Relaxed structures from a DFT study of Cu at the (10-13)[1-210] symmetric tilt grain boundary in hcp Ru

They can include metastable forms and reference structures, such as a clean host or a free molecule. Learned potentials proposed many of the starting structures, and made any amorphous part.

A slab (CuRu132), relaxed in r2SCAN with the first 18 atoms held:
133
Lattice="8.1123 0 0 4.0562 8.2173 0 0 0 38.53" pbc="T T F"
Ru 3.381 5.483 18.54
Ru 6.085 5.483 18.54
Ru 8.789 5.483 18.54
Ru 2.029 1.065 18.611
Ru 4.733 1.065 18.611
Ru 7.437 1.065 18.611
Ru 2.029 3.547 19.868
Ru 4.733 3.547 19.868
Ru 7.437 3.547 19.868
Ru 4.733 7.319 19.875
Ru 7.437 7.319 19.875
Ru 10.141 7.319 19.875
Ru 2.029 1.07 21.126
Ru 4.733 1.07 21.126
Ru 7.437 1.07 21.126
Ru 3.381 5.483 21.204
Ru 6.085 5.483 21.204
Ru 8.789 5.483 21.204
Cu 8.79 6.584 5.525
Ru 2.03 0.899 6.481
Ru 4.736 0.886 6.481
Ru 7.442 0.899 6.481
Ru 4.735 4.668 6.697
Ru 7.444 4.671 6.683
Ru 10.137 4.669 6.683
Ru 4.734 7.174 7.538
Ru 7.412 7.176 7.544
Ru 10.169 7.176 7.545
Ru 3.386 2.72 7.713
Ru 6.086 2.72 7.714
Ru 8.791 2.71 7.707
Ru 3.382 5.12 8.79
Ru 6.086 5.12 8.79
Ru 8.791 5.117 8.785
Ru 2.024 0.659 8.984
Ru 4.734 0.652 8.981
Ru 7.444 0.659 8.984
Ru 2.031 3.121 9.991
Ru 4.733 3.115 9.99
Ru 7.436 3.121 9.991
Ru 4.734 6.9 10.197
Ru 7.435 6.892 10.194
Ru 10.146 6.892 10.194
Ru 0.678 1.117 11.207
Ru 3.383 1.115 11.204
Ru 6.086 1.115 11.204
Ru 3.381 4.875 11.405
Ru 6.085 4.875 11.405
Ru 8.79 4.874 11.401
Ru 6.087 7.314 12.406
Ru 8.79 7.316 12.408
Ru 11.493 7.314 12.406
Ru 2.03 2.889 12.63
Ru 4.733 2.888 12.631
Ru 7.437 2.889 12.63
Ru 4.734 5.336 13.649
Ru 7.438 5.337 13.648
Ru 10.141 5.337 13.648
Ru 0.677 0.89 13.836
Ru 3.382 0.89 13.835
Ru 6.086 0.891 13.835
Ru 3.381 3.334 14.868
Ru 6.086 3.334 14.868
Ru 8.79 3.333 14.868
Ru 6.084 7.102 15.047
Ru 8.789 7.102 15.047
Ru 11.493 7.102 15.047
Ru 2.029 1.336 16.024
Ru 4.733 1.336 16.024
Ru 7.438 1.336 16.024
Ru 4.733 5.094 16.296
Ru 7.437 5.094 16.296
Ru 10.141 5.094 16.296
Ru 4.733 7.535 17.251
Ru 7.437 7.535 17.25
Ru 10.141 7.535 17.25
Ru 3.38 3.08 17.548
Ru 6.084 3.08 17.548
Ru 8.788 3.081 17.549
Ru 3.379 3.079 22.199
Ru 6.083 3.079 22.199
Ru 8.788 3.079 22.199
Ru 4.733 7.538 22.492
Ru 7.437 7.538 22.492
Ru 10.141 7.538 22.492
Ru 4.733 5.104 23.445
Ru 7.437 5.104 23.445
Ru 10.141 5.104 23.445
Ru 2.029 1.346 23.711
Ru 4.733 1.346 23.71
Ru 7.437 1.346 23.711
Ru 6.085 7.109 24.688
Ru 8.789 7.109 24.688
Ru 11.494 7.109 24.688
Ru 3.381 3.345 24.869
Ru 6.085 3.345 24.869
Ru 8.79 3.345 24.869
Ru 0.676 0.888 25.908
Ru 3.381 0.888 25.908
Ru 6.084 0.888 25.908
Ru 4.733 5.324 26.107
Ru 7.438 5.324 26.107
Ru 10.142 5.324 26.107
Ru 2.029 2.881 27.115
Ru 4.733 2.881 27.115
Ru 7.437 2.881 27.115
Ru 6.086 7.331 27.326
Ru 8.79 7.331 27.326
Ru 11.494 7.331 27.326
Ru 3.382 4.896 28.337
Ru 6.086 4.896 28.337
Ru 8.79 4.896 28.337
Ru 0.677 1.119 28.539
Ru 3.381 1.119 28.539
Ru 6.085 1.119 28.539
Ru 4.734 6.871 29.542
Ru 7.438 6.871 29.542
Ru 10.142 6.871 29.542
Ru 2.03 3.127 29.728
Ru 4.734 3.127 29.728
Ru 7.438 3.127 29.728
Ru 2.031 0.725 30.812
Ru 4.735 0.725 30.812
Ru 7.439 0.725 30.812
Ru 3.381 5.175 30.997
Ru 6.086 5.175 30.998
Ru 8.79 5.175 30.997
Ru 3.381 2.684 31.823
Ru 6.085 2.684 31.823
Ru 8.79 2.683 31.824
Ru 4.735 7.115 32.036
Ru 7.439 7.115 32.036
Ru 10.143 7.115 32.036

A slab (CuRu131), relaxed in r2SCAN with the first 18 atoms held:
132
Lattice="8.1123 0 0 4.0562 8.2173 0 0 0 38.53" pbc="T T F"
Ru 3.381 5.483 18.54
Ru 6.085 5.483 18.54
Ru 8.789 5.483 18.54
Ru 2.029 1.065 18.611
Ru 4.733 1.065 18.611
Ru 7.437 1.065 18.611
Ru 2.029 3.547 19.868
Ru 4.733 3.547 19.868
Ru 7.437 3.547 19.868
Ru 4.733 7.319 19.875
Ru 7.437 7.319 19.875
Ru 10.141 7.319 19.875
Ru 2.029 1.07 21.126
Ru 4.733 1.07 21.126
Ru 7.437 1.07 21.126
Ru 3.381 5.483 21.204
Ru 6.085 5.483 21.204
Ru 8.789 5.483 21.204
Ru 2.032 0.895 6.493
Ru 4.736 0.895 6.493
Ru 7.44 0.895 6.493
Ru 4.733 4.677 6.703
Ru 7.438 4.678 6.703
Ru 10.142 4.678 6.703
Ru 4.734 7.171 7.528
Ru 7.438 7.171 7.528
Ru 10.142 7.171 7.528
Ru 3.383 2.721 7.716
Ru 6.087 2.721 7.716
Ru 8.791 2.721 7.716
Ru 3.382 5.123 8.794
Ru 6.086 5.123 8.794
Ru 8.79 5.123 8.794
Ru 2.03 0.651 8.986
Ru 4.734 0.651 8.986
Ru 7.438 0.651 8.986
Ru 2.029 3.119 9.994
Ru 4.733 3.119 9.994
Ru 7.437 3.119 9.994
Ru 4.734 6.897 10.19
Ru 7.438 6.897 10.19
Ru 10.142 6.897 10.19
Ru 0.678 1.117 11.207
Ru 3.382 1.117 11.207
Ru 6.086 1.117 11.207
Ru 3.381 4.874 11.407
Ru 6.085 4.874 11.407
Ru 8.789 4.874 11.407
Ru 6.086 7.313 12.406
Ru 8.79 7.313 12.406
Ru 11.494 7.313 12.406
Ru 2.029 2.889 12.632
Ru 4.733 2.89 12.632
Ru 7.437 2.889 12.632
Ru 4.733 5.336 13.649
Ru 7.438 5.336 13.649
Ru 10.142 5.336 13.649
Ru 0.677 0.889 13.834
Ru 3.381 0.889 13.834
Ru 6.085 0.889 13.834
Ru 3.381 3.334 14.869
Ru 6.086 3.334 14.869
Ru 8.79 3.334 14.869
Ru 6.084 7.102 15.046
Ru 8.788 7.102 15.046
Ru 11.493 7.102 15.046
Ru 2.029 1.336 16.024
Ru 4.733 1.336 16.024
Ru 7.437 1.336 16.024
Ru 4.733 5.094 16.297
Ru 7.437 5.094 16.297
Ru 10.141 5.094 16.297
Ru 4.733 7.535 17.25
Ru 7.437 7.535 17.25
Ru 10.141 7.535 17.25
Ru 3.38 3.081 17.549
Ru 6.084 3.081 17.549
Ru 8.788 3.081 17.549
Ru 3.378 3.081 22.199
Ru 6.084 3.08 22.199
Ru 8.788 3.08 22.2
Ru 4.733 7.538 22.492
Ru 7.437 7.54 22.49
Ru 10.141 7.54 22.491
Ru 4.733 5.103 23.445
Ru 7.438 5.106 23.441
Ru 10.14 5.105 23.442
Ru 2.03 1.344 23.712
Ru 4.733 1.349 23.706
Ru 7.436 1.344 23.711
Ru 6.085 7.109 24.686
Ru 8.789 7.104 24.698
Ru 11.493 7.11 24.686
Ru 3.382 3.344 24.869
Ru 6.086 3.344 24.869
Ru 8.79 3.339 24.878
Ru 0.676 0.886 25.91
Ru 3.38 0.889 25.905
Ru 6.085 0.888 25.905
Ru 4.734 5.324 26.101
Ru 7.439 5.327 26.105
Ru 10.141 5.327 26.105
Ru 2.027 2.885 27.108
Ru 4.734 2.878 27.116
Ru 7.44 2.885 27.108
Ru 6.086 7.325 27.33
Ru 8.79 7.332 27.328
Ru 11.495 7.325 27.33
Ru 3.378 4.895 28.328
Ru 6.089 4.895 28.328
Ru 8.79 4.888 28.346
Ru 0.677 1.122 28.544
Ru 3.377 1.118 28.537
Ru 6.09 1.119 28.537
Ru 4.734 6.857 29.539
Ru 7.427 6.889 29.558
Ru 10.154 6.889 29.558
Ru 2.017 3.141 29.721
Ru 4.734 3.128 29.71
Ru 7.453 3.141 29.721
Ru 2.036 0.703 30.791
Ru 4.735 0.717 30.803
Ru 7.432 0.701 30.789
Ru 8.791 5.189 30.947
Ru 3.378 5.156 30.991
Ru 6.088 5.157 30.992
Ru 3.404 2.674 31.813
Ru 6.064 2.674 31.812
Cu 8.788 2.657 31.857
Ru 4.736 7.115 32.02
Ru 7.433 7.101 32.05
Ru 10.151 7.1 32.049

A slab (CuRu131), relaxed in r2SCAN with the first 18 atoms held:
132
Lattice="8.1123 0 0 4.0562 8.2173 0 0 0 38.53" pbc="T T F"
Ru 3.381 5.483 18.54
Ru 6.085 5.483 18.54
Ru 8.789 5.483 18.54
Ru 2.029 1.065 18.611
Ru 4.733 1.065 18.611
Ru 7.437 1.065 18.611
Ru 2.029 3.547 19.868
Ru 4.733 3.547 19.868
Ru 7.437 3.547 19.868
Ru 4.733 7.319 19.875
Ru 7.437 7.319 19.875
Ru 10.141 7.319 19.875
Ru 2.029 1.07 21.126
Ru 4.733 1.07 21.126
Ru 7.437 1.07 21.126
Ru 3.381 5.483 21.204
Ru 6.085 5.483 21.204
Ru 8.789 5.483 21.204
Ru 2.029 0.895 6.494
Ru 4.733 0.895 6.494
Ru 7.437 0.895 6.494
Ru 4.731 4.678 6.703
Ru 7.435 4.678 6.703
Ru 10.139 4.678 6.703
Ru 4.731 7.171 7.528
Ru 7.435 7.171 7.528
Ru 10.139 7.171 7.528
Ru 3.38 2.721 7.716
Ru 6.084 2.721 7.716
Ru 8.789 2.721 7.716
Ru 3.379 5.123 8.795
Ru 6.083 5.123 8.795
Ru 8.788 5.123 8.795
Ru 2.027 0.652 8.986
Ru 4.731 0.652 8.986
Ru 7.435 0.652 8.986
Ru 2.026 3.119 9.994
Ru 4.731 3.119 9.994
Ru 7.435 3.119 9.994
Ru 4.731 6.898 10.19
Ru 7.435 6.898 10.191
Ru 10.14 6.898 10.191
Ru 0.676 1.118 11.207
Ru 3.38 1.118 11.207
Ru 6.084 1.118 11.207
Ru 3.379 4.874 11.407
Ru 6.083 4.874 11.407
Ru 8.787 4.874 11.407
Ru 6.084 7.314 12.406
Ru 8.788 7.314 12.406
Ru 11.492 7.314 12.406
Ru 2.027 2.89 12.632
Ru 4.731 2.89 12.632
Ru 7.435 2.89 12.632
Ru 4.732 5.337 13.649
Ru 7.436 5.337 13.649
Ru 10.14 5.337 13.649
Ru 0.676 0.89 13.834
Ru 3.38 0.89 13.834
Ru 6.084 0.89 13.834
Ru 3.38 3.334 14.869
Ru 6.084 3.334 14.869
Ru 8.788 3.334 14.869
Ru 6.083 7.103 15.047
Ru 8.787 7.103 15.046
Ru 11.491 7.103 15.047
Ru 2.028 1.336 16.025
Ru 4.732 1.336 16.025
Ru 7.436 1.337 16.025
Ru 4.732 5.094 16.297
Ru 7.436 5.095 16.297
Ru 10.14 5.094 16.297
Ru 4.732 7.535 17.25
Ru 7.437 7.536 17.25
Ru 10.141 7.535 17.25
Ru 3.379 3.081 17.549
Ru 6.083 3.081 17.549
Ru 8.787 3.081 17.549
Ru 3.379 3.082 22.193
Ru 6.084 3.079 22.199
Ru 8.787 3.078 22.199
Ru 4.733 7.539 22.493
Ru 7.437 7.538 22.492
Ru 10.141 7.54 22.493
Ru 4.732 5.104 23.443
Ru 7.437 5.105 23.444
Ru 10.141 5.104 23.442
Ru 2.029 1.349 23.708
Ru 4.733 1.349 23.708
Ru 7.437 1.345 23.714
Ru 6.087 7.111 24.685
Ru 8.788 7.11 24.685
Ru 11.493 7.111 24.688
Ru 3.381 3.342 24.874
Ru 6.085 3.346 24.864
Ru 8.79 3.346 24.864
Ru 0.677 0.882 25.914
Ru 3.381 0.895 25.907
Ru 6.084 0.883 25.914
Ru 4.736 5.327 26.102
Ru 7.437 5.322 26.106
Ru 10.14 5.326 26.102
Ru 2.029 2.885 27.116
Ru 4.733 2.885 27.117
Ru 7.437 2.88 27.109
Ru 6.087 7.33 27.323
Ru 8.789 7.33 27.323
Ru 11.494 7.326 27.328
Ru 3.381 4.894 28.335
Ru 6.089 4.897 28.34
Ru 8.786 4.897 28.34
Ru 0.674 1.119 28.536
Ru 3.381 1.117 28.546
Ru 6.088 1.119 28.536
Ru 4.744 6.869 29.528
Ru 7.438 6.917 29.538
Ru 10.131 6.869 29.528
Ru 2.013 3.14 29.732
Ru 4.749 3.14 29.733
Ru 7.437 3.117 29.735
Ru 2.049 0.739 30.775
Ru 4.717 0.74 30.776
Ru 7.439 0.729 30.811
Ru 6.08 5.138 30.968
Ru 8.795 5.138 30.969
Ru 3.381 5.173 30.99
Ru 3.381 2.693 31.817
Ru 6.093 2.678 31.839
Ru 8.783 2.677 31.838
Ru 4.702 7.116 32.009
Ru 10.174 7.117 32.009
Cu 7.437 7.108 32.076
